Relaxed structures: LaNi3Cu2

In LaNi3Cu2, every Cu atom was replaced by Zn, Rh or Ag. Each began in the structure of LaNi3Cu2, and the atoms and the lattice relaxed within its symmetry.

LaNi3Cu2 (Cmmm), relaxed in PBEsol (our DFT code):
{"group": "Cmmm", "cell": {"a": 4.963, "b": 8.538, "c": 3.999}, "sites": [["Cu", "4f", 0.25, 0.25, 0.5], ["La", "2a", 0, 0, 0], ["Ni", "2c", 0, 0.5, 0.5], ["Ni", "4i", 0, 0.3413, 0]]}

LaNi3Cu2 (Cmmm), relaxed in SG4 (VASP):
{"group": "Cmmm", "cell": {"a": 4.964, "b": 8.545, "c": 4.007}, "sites": [["Cu", "4f", 0.25, 0.25, 0.5], ["La", "2a", 0, 0, 0], ["Ni", "2c", 0, 0.5, 0.5], ["Ni", "4i", 0, 0.3411, 0]]}

LaNi3Cu2 (Cmmm), relaxed in r2SCAN+rVV10 (our DFT code):
{"group": "Cmmm", "cell": {"a": 4.982, "b": 8.56, "c": 4.005}, "sites": [["Cu", "4f", 0.25, 0.25, 0.5], ["La", "2a", 0, 0, 0], ["Ni", "2c", 0, 0.5, 0.5], ["Ni", "4i", 0, 0.3417, 0]]}

LaNi3Cu2 (Cmmm), relaxed in HSE06 (our DFT code):
{"group": "Cmmm", "cell": {"a": 4.998, "b": 8.649, "c": 4.065}, "sites": [["Cu", "4f", 0.25, 0.25, 0.5], ["La", "2a", 0, 0, 0], ["Ni", "2c", 0, 0.5, 0.5], ["Ni", "4i", 0, 0.3415, 0]]}

LaNi3Zn2 (Cmmm), relaxed in PBEsol (our DFT code):
{"group": "Cmmm", "cell": {"a": 5.147, "b": 8.584, "c": 4.049}, "sites": [["La", "2a", 0, 0, 0], ["Ni", "2c", 0, 0.5, 0.5], ["Ni", "4i", 0, 0.3388, 0], ["Zn", "4f", 0.25, 0.25, 0.5]]}

LaNi3Zn2 (Cmmm), relaxed in SG4 (VASP):
{"group": "Cmmm", "cell": {"a": 5.145, "b": 8.6, "c": 4.06}, "sites": [["La", "2a", 0, 0, 0], ["Ni", "2c", 0, 0.5, 0.5], ["Ni", "4i", 0, 0.3387, 0], ["Zn", "4f", 0.25, 0.25, 0.5]]}

LaNi3Zn2 (Cmmm), relaxed in r2SCAN+rVV10 (our DFT code):
{"group": "Cmmm", "cell": {"a": 5.161, "b": 8.629, "c": 4.054}, "sites": [["La", "2a", 0, 0, 0], ["Ni", "2c", 0, 0.5, 0.5], ["Ni", "4i", 0, 0.3388, 0], ["Zn", "4f", 0.25, 0.25, 0.5]]}

LaNi3Zn2 (Cmmm), relaxed in HSE06 (our DFT code):
{"group": "Cmmm", "cell": {"a": 5.184, "b": 8.703, "c": 4.114}, "sites": [["La", "2a", 0, 0, 0], ["Ni", "2c", 0, 0.5, 0.5], ["Ni", "4i", 0, 0.3353, 0], ["Zn", "4f", 0.25, 0.25, 0.5]]}

LaNi3Rh2 (Cmmm), relaxed in r2SCAN (our DFT code):
{"group": "Cmmm", "cell": {"a": 5.302, "b": 8.66, "c": 3.985}, "sites": [["La", "2a", 0, 0, 0], ["Ni", "2c", 0, 0.5, 0.5], ["Ni", "4i", 0, 0.3448, 0], ["Rh", "4f", 0.25, 0.25, 0.5]]}

LaNi3Rh2 (Cmmm), relaxed in PBEsol (our DFT code):
{"group": "Cmmm", "cell": {"a": 5.249, "b": 8.611, "c": 3.969}, "sites": [["La", "2a", 0, 0, 0], ["Ni", "2c", 0, 0.5, 0.5], ["Ni", "4i", 0, 0.344, 0], ["Rh", "4f", 0.25, 0.25, 0.5]]}

LaNi3Rh2 (Cmmm), relaxed in SG4 (VASP):
{"group": "Cmmm", "cell": {"a": 5.242, "b": 8.616, "c": 3.975}, "sites": [["La", "2a", 0, 0, 0], ["Ni", "2c", 0, 0.5, 0.5], ["Ni", "4i", 0, 0.3435, 0], ["Rh", "4f", 0.25, 0.25, 0.5]]}

LaNi3Rh2 (Cmmm), relaxed in r2SCAN+rVV10 (our DFT code):
{"group": "Cmmm", "cell": {"a": 5.282, "b": 8.623, "c": 3.971}, "sites": [["La", "2a", 0, 0, 0], ["Ni", "2c", 0, 0.5, 0.5], ["Ni", "4i", 0, 0.3449, 0], ["Rh", "4f", 0.25, 0.25, 0.5]]}

LaNi3Rh2 (Cmmm), relaxed in HSE06 (our DFT code):
{"group": "Cmmm", "cell": {"a": 5.28, "b": 8.622, "c": 3.996}, "sites": [["La", "2a", 0, 0, 0], ["Ni", "2c", 0, 0.5, 0.5], ["Ni", "4i", 0, 0.3435, 0], ["Rh", "4f", 0.25, 0.25, 0.5]]}

LaNi3Ag2 (Cmmm), relaxed in PBEsol (our DFT code):
{"group": "Cmmm", "cell": {"a": 5.356, "b": 8.851, "c": 4.123}, "sites": [["Ag", "4f", 0.25, 0.25, 0.5], ["La", "2a", 0, 0, 0], ["Ni", "2c", 0, 0.5, 0.5], ["Ni", "4i", 0, 0.3614, 0]]}

LaNi3Ag2 (Cmmm), relaxed in SG4 (VASP):
{"group": "Cmmm", "cell": {"a": 5.353, "b": 8.848, "c": 4.129}, "sites": [["Ag", "4f", 0.25, 0.25, 0.5], ["La", "2a", 0, 0, 0], ["Ni", "2c", 0, 0.5, 0.5], ["Ni", "4i", 0, 0.3605, 0]]}

LaNi3Ag2 (Cmmm), relaxed in r2SCAN+rVV10 (our DFT code):
{"group": "Cmmm", "cell": {"a": 5.38, "b": 8.893, "c": 4.132}, "sites": [["Ag", "4f", 0.25, 0.25, 0.5], ["La", "2a", 0, 0, 0], ["Ni", "2c", 0, 0.5, 0.5], ["Ni", "4i", 0, 0.3626, 0]]}

LaNi3Ag2 (Cmmm), relaxed in HSE06 (our DFT code):
{"group": "Cmmm", "cell": {"a": 5.38, "b": 8.972, "c": 4.192}, "sites": [["Ag", "4f", 0.25, 0.25, 0.5], ["La", "2a", 0, 0, 0], ["Ni", "2c", 0, 0.5, 0.5], ["Ni", "4i", 0, 0.361, 0]]}

LaNi3Ag2 (Cmmm), held on the lattice of LaNi3Cu2, relaxed in r2SCAN (our DFT code):
{"group": "Cmmm", "cell": {"a": 5.008, "b": 8.594, "c": 4.021}, "sites": [["Ag", "4f", 0.25, 0.25, 0.5], ["La", "2a", 0, 0, 0], ["Ni", "2c", 0, 0.5, 0.5], ["Ni", "4i", 0, 0.3575, 0]]}

LaNi3Ag2 (Cmmm), held on the lattice of LaNi3Cu2, relaxed in PBEsol (our DFT code):
{"group": "Cmmm", "cell": {"a": 4.963, "b": 8.538, "c": 3.999}, "sites": [["Ag", "4f", 0.25, 0.25, 0.5], ["La", "2a", 0, 0, 0], ["Ni", "2c", 0, 0.5, 0.5], ["Ni", "4i", 0, 0.3562, 0]]}

LaNi3Ag2 (Cmmm), held on the lattice of LaNi3Cu2, relaxed in SG4 (VASP):
{"group": "Cmmm", "cell": {"a": 4.964, "b": 8.545, "c": 4.007}, "sites": [["Ag", "4f", 0.25, 0.25, 0.5], ["La", "2a", 0, 0, 0], ["Ni", "2c", 0, 0.5, 0.5], ["Ni", "4i", 0, 0.3556, 0]]}

LaNi3Ag2 (Cmmm), held on the lattice of LaNi3Cu2, relaxed in r2SCAN+rVV10 (our DFT code):
{"group": "Cmmm", "cell": {"a": 4.981, "b": 8.56, "c": 4.006}, "sites": [["Ag", "4f", 0.25, 0.25, 0.5], ["La", "2a", 0, 0, 0], ["Ni", "2c", 0, 0.5, 0.5], ["Ni", "4i", 0, 0.3571, 0]]}

LaNi3Ag2 (Cmmm), held on the lattice of LaNi3Cu2, relaxed in HSE06 (our DFT code):
{"group": "Cmmm", "cell": {"a": 4.998, "b": 8.649, "c": 4.065}, "sites": [["Ag", "4f", 0.25, 0.25, 0.5], ["La", "2a", 0, 0, 0], ["Ni", "2c", 0, 0.5, 0.5], ["Ni", "4i", 0, 0.356, 0]]}
